Relaxed structures from a DFT study of these cases:
- bulk wurtzite Al0.67Sc0.33N; ordered alloy with zigzag chains of the rarer cation, at -1% biaxial strain in its (0001) plane
- bulk fcc Pt; stress-free
- a shorted capacitor of wurtzite Al0.67Sc0.33N (0001) between Pt(111) electrodes; 8 cation planes thick, ordered alloy with zigzag chains of the rarer cation, at -1% biaxial strain, fcc Pt strained to fit the film, abrupt single-domain model

They can include metastable forms, forms that only their symmetry keeps from distorting, and reference structures, such as a clean host or a free molecule. Many lattices were held, and may come from another functional. Learned potentials proposed many of the starting structures, and made any amorphous part.

The film's bulk crystal (Al2ScN3), relaxed in r2SCAN+rVV10 with the lattice of its (001) plane held:
{"group": "Cmc2_1", "cell": {"a": 9.712, "b": 5.58, "c": 5.016}, "sites": [["Al", "8b", 0.1713, 0.1648, 0.4987], ["N", "4a", 0, 0.3079, 0.5845], ["N", "8b", 0.1817, 0.1507, 0.1242], ["Sc", "4a", 0, 0.3215, 0.0146]]}

A periodic stack of film and electrode (16 Al, 24 N, 20 Pt and 8 Sc atoms), relaxed in r2SCAN+rVV10 with its third lattice vector free:
68
Lattice="5.5801 0 0 -2.79 4.856 0 -1.0709 1.0327 31.8213" pbc="T T T"
Al 2.803 1.586 0.023
Al 2.753 4.793 0.082
N 0.08 3.045 1.822
N 2.874 1.691 1.895
N 2.643 4.794 2.01
Sc -0.874 4.786 2.426
Al -0.932 1.604 2.475
Al 1.839 3.14 2.473
N -1.006 1.699 4.358
N 1.776 3.046 4.358
N -0.794 4.797 4.569
Al 2.805 1.609 4.984
Al 0.015 3.133 4.995
Sc 2.724 4.798 4.95
N 2.886 1.708 6.866
N 0.095 3.034 6.874
N 2.655 4.799 7.088
Sc -0.854 4.8 7.44
Al -0.937 1.609 7.513
Al 1.854 3.131 7.513
N -1.018 1.706 9.387
N 1.773 3.03 9.386
N -0.785 4.796 9.593
Al 2.805 1.607 10.026
Al 0.015 3.129 10.026
Sc -2.857 4.796 9.951
N 2.886 1.711 11.9
N 0.096 3.024 11.9
N -2.935 4.795 12.103
Sc -0.858 4.795 12.442
Al -0.939 1.605 12.544
Al 1.852 3.129 12.545
N -1.016 1.709 14.422
N 1.775 3.028 14.426
N -0.776 4.795 14.571
Al 0.009 3.144 15.049
Sc -2.836 4.799 14.953
Al 2.801 1.589 15.051
N 2.864 1.682 16.937
N 0.074 3.048 16.935
N -2.941 4.802 17.088
Al -0.947 1.596 17.578
Al 1.851 3.145 17.55
Sc -0.883 4.789 17.623
Pt -1.149 2.543 19.961
Pt 1.652 2.567 19.988
Pt -2.539 4.99 20.02
Pt 0.272 4.986 20.07
Pt 0.25 1.733 22.322
Pt 3.049 1.748 22.341
Pt -1.147 4.167 22.321
Pt 1.655 4.157 22.354
Pt 4.456 0.933 24.602
Pt 1.661 0.953 24.608
Pt 0.27 3.365 24.576
Pt 3.062 3.363 24.604
Pt -1.07 2.526 26.822
Pt -2.551 4.987 26.841
Pt 0.309 5.041 26.83
Pt 1.679 2.568 26.918
Pt -1.089 4.177 28.867
Pt 3.183 1.876 29.236
Pt 1.572 4.189 29.232
Pt 0.407 1.637 29.292
N 3.45 2.35 31.247
N 1.054 4.22 31.253
N 0.654 1.19 31.399
Sc -1.061 4.181 31.514
